Relaxed surfaces of NC7 (R3m)

Miller indices refer to the conventional cell with roughly a = 4.9 Å, c = 10.3 Å. A slab's termination, or an adsorbate's site, needn't be the most stable one. Unless it was free, the lattice is the bulk crystal's, which may come from another functional.

A (0001) slab (21 C and 3 N atoms), relaxed in r2SCAN with the first 8 atoms held:
24
Lattice="4.8724 0 0 -2.4362 4.2196 0 0 0 19.8894" pbc="T T F"
C 1.221 0.705 9.94
C 3.651 0.705 9.94
C 0 1.406 9.937
C 2.436 1.407 9.938
C 2.436 2.809 9.94
C -1.219 3.517 9.937
C 1.219 3.517 9.937
N 0 2.813 9.953
N 0 0 6.567
C 1.219 0.704 6.559
C 3.653 0.704 6.559
C -1.215 2.112 6.56
C 1.215 2.112 6.56
C 0 2.813 6.561
C 2.436 2.812 6.559
C 0 4.216 6.56
C 0 0 13.315
C 0 1.403 13.32
N 2.436 1.407 13.325
C -1.217 2.11 13.319
C 1.217 2.11 13.319
C -1.221 3.518 13.32
C 1.221 3.518 13.32
C 0 4.218 13.319
